Relaxed structures: Pnma MoO3(100) on R3m MoS2(0001)

3 cells of MoO3(100) on 5 of MoS2(0001), with [011] along [10-10]; the film is strained by +4.2% and −2.7% in the plane and −1.1% along its normal. The learned potential PET-MAD placed the film on the substrate, for up to three pairs of terminations. DFT then relaxed up to 6 Å on each side of the interface, with the rest of the substrate held and the rest of the film rigid, and the same atoms of each slab alone.

The interface (38 Mo, 54 O and 40 S atoms), relaxed in r2SCAN+rVV10:
132
Lattice="0 5.5037 0 -7.9439 -2.7519 0 0 0 57.6" pbc="T T F"
S -6.357 -1.825 6.91
S -4.768 0.927 6.91
S -1.591 0.926 6.91
S -3.18 3.678 6.91
S -0.002 3.678 6.91
Mo -6.358 0.008 8.464
Mo -3.18 0.008 8.464
Mo -0.003 0.009 8.464
Mo -4.769 2.76 8.464
Mo -1.591 2.76 8.464
S -6.357 -1.824 10.018
S -4.768 0.927 10.018
S -1.591 0.928 10.018
S -3.179 3.679 10.018
S -0.002 3.679 10.018
S -6.355 0 13.053
S -3.178 0 13.053
S 0 0 13.053
S -4.766 2.752 13.053
S -1.589 2.752 13.053
Mo -4.766 -0.917 14.607
Mo -6.355 1.835 14.607
Mo -3.178 1.835 14.607
Mo 0 1.835 14.607
Mo -1.589 4.586 14.607
S -6.355 0 16.162
S -3.178 0 16.162
S 0 0 16.162
S -4.766 2.752 16.162
S -1.589 2.752 16.162
S -4.766 -0.917 19.256
S -6.355 1.835 19.256
S -3.178 1.835 19.256
S 0 1.835 19.256
S -1.589 4.586 19.256
Mo -6.355 -1.835 20.81
Mo -4.766 0.917 20.81
Mo -1.589 0.917 20.81
Mo -3.178 3.669 20.81
Mo 0 3.669 20.81
S -4.766 -0.917 22.365
S -6.355 1.835 22.365
S -3.178 1.835 22.365
S 0 1.835 22.365
S -1.589 4.586 22.365
S -6.372 -1.834 25.41
S -4.783 0.921 25.408
S -1.601 0.92 25.408
S -3.192 3.673 25.407
S -0.013 3.668 25.41
Mo -6.369 -0.001 26.96
Mo -3.192 0.007 26.954
Mo -0.016 -0.002 26.96
Mo -4.782 2.757 26.957
Mo -1.605 2.754 26.958
S -6.373 -1.84 28.514
S -4.778 0.925 28.511
S -1.604 0.92 28.512
S -3.193 3.683 28.508
S -0.013 3.661 28.513
O -5.654 -0.43 31.209
O -3.006 2.258 31.212
O -0.344 5.114 31.207
Mo -5.74 -0.343 32.875
Mo -3.089 2.401 32.875
Mo -0.441 5.162 32.874
O -6.964 0.916 33.109
O -1.667 0.909 33.13
O -4.315 3.661 33.093
O -6.926 -1.862 33.347
O -4.284 0.884 33.349
O -1.632 3.637 33.324
O -5.584 -0.512 35.209
O -2.941 2.245 35.205
O -0.288 4.989 35.209
O -2.902 -0.542 35.425
O -5.552 2.209 35.427
O -0.256 2.21 35.426
Mo -6.738 -2.02 35.678
Mo -4.09 0.731 35.677
Mo -1.442 3.485 35.678
O -6.835 -1.933 37.341
O -4.187 0.819 37.341
O -1.539 3.571 37.341
O -6.835 0.815 37.925
O -1.539 0.814 37.925
O -4.187 3.566 37.925
Mo -6.742 0.735 39.594
Mo -1.446 0.735 39.594
Mo -4.093 3.487 39.594
O -5.583 -0.571 39.842
O -2.935 2.181 39.842
O -0.287 4.933 39.842
O -2.96 -0.52 40.068
O -5.608 2.232 40.068
O -0.312 2.232 40.068
O -6.929 0.888 41.927
O -1.633 0.888 41.927
O -4.281 3.64 41.927
O -6.96 -1.82 42.154
O -4.312 0.932 42.154
O -1.664 3.683 42.154
Mo -3.136 -0.357 42.402
Mo -5.784 2.395 42.402
Mo -0.488 2.395 42.402
O -3.041 -0.435 44.071
O -5.689 2.316 44.071
O -0.393 2.316 44.071
O -5.69 -0.439 44.662
O -3.042 2.313 44.662
O -0.394 5.065 44.662
Mo -5.786 -0.357 46.327
Mo -3.138 2.394 46.327
Mo -0.49 5.146 46.327
O -6.981 0.91 46.583
O -1.685 0.91 46.583
O -4.333 3.662 46.583
O -6.949 -1.864 46.793
O -4.301 0.888 46.793
O -1.653 3.64 46.793
O -5.621 -0.503 48.675
O -2.973 2.249 48.675
O -0.325 5 48.675
O -2.946 -0.542 48.907
O -5.594 2.21 48.907
O -0.298 2.21 48.907
Mo -6.755 -1.986 49.155
Mo -4.107 0.766 49.155
Mo -1.459 3.518 49.155
O -6.853 -1.904 50.815
O -4.205 0.848 50.815
O -1.557 3.6 50.815

The strained slab of Pnma MoO3(100) alone (18 Mo and 54 O atoms), relaxed in r2SCAN+rVV10:
72
Lattice="0 5.5037 0 -7.9439 -2.7519 0 0 0 33.6" pbc="T T F"
O -5.679 -0.439 6.996
O -3.031 2.313 6.996
O -0.384 5.065 6.996
Mo -5.776 -0.357 8.655
Mo -3.128 2.394 8.655
Mo -0.48 5.146 8.655
O -6.943 0.943 8.908
O -1.646 0.943 8.907
O -4.295 3.695 8.907
O -6.912 -1.849 9.126
O -4.264 0.903 9.126
O -1.616 3.654 9.126
O -5.581 -0.485 11.009
O -2.933 2.266 11.009
O -0.284 5.018 11.009
O -2.884 -0.511 11.222
O -5.532 2.24 11.222
O -0.236 2.241 11.222
Mo -6.764 -2.034 11.477
Mo -4.116 0.718 11.477
Mo -1.468 3.47 11.477
O -6.852 -1.935 13.141
O -4.204 0.817 13.141
O -1.556 3.569 13.141
O -6.852 0.812 13.725
O -1.556 0.812 13.725
O -4.204 3.564 13.725
Mo -6.759 0.733 15.394
Mo -1.463 0.733 15.394
Mo -4.111 3.484 15.394
O -5.6 -0.574 15.642
O -2.953 2.178 15.642
O -0.305 4.93 15.642
O -2.978 -0.523 15.868
O -5.626 2.229 15.868
O -0.33 2.229 15.868
O -6.946 0.886 17.727
O -1.65 0.886 17.727
O -4.298 3.638 17.727
O -6.977 -1.823 17.954
O -4.329 0.929 17.954
O -1.681 3.681 17.954
Mo -3.153 -0.36 18.202
Mo -5.801 2.392 18.202
Mo -0.505 2.392 18.202
O -3.058 -0.438 19.871
O -5.706 2.314 19.871
O -0.41 2.314 19.871
O -5.707 -0.441 20.462
O -3.059 2.31 20.462
O -0.411 5.062 20.462
Mo -5.803 -0.36 22.128
Mo -3.155 2.392 22.128
Mo -0.507 5.144 22.128
O -6.998 0.908 22.383
O -1.702 0.908 22.383
O -4.35 3.66 22.383
O -6.966 -1.866 22.593
O -4.318 0.886 22.593
O -1.67 3.638 22.593
O -5.638 -0.506 24.475
O -2.99 2.246 24.475
O -0.342 4.998 24.475
O -2.963 -0.544 24.707
O -5.611 2.208 24.707
O -0.315 2.208 24.707
Mo -6.772 -1.988 24.955
Mo -4.124 0.764 24.955
Mo -1.476 3.515 24.955
O -6.87 -1.907 26.614
O -4.222 0.845 26.614
O -1.574 3.597 26.614
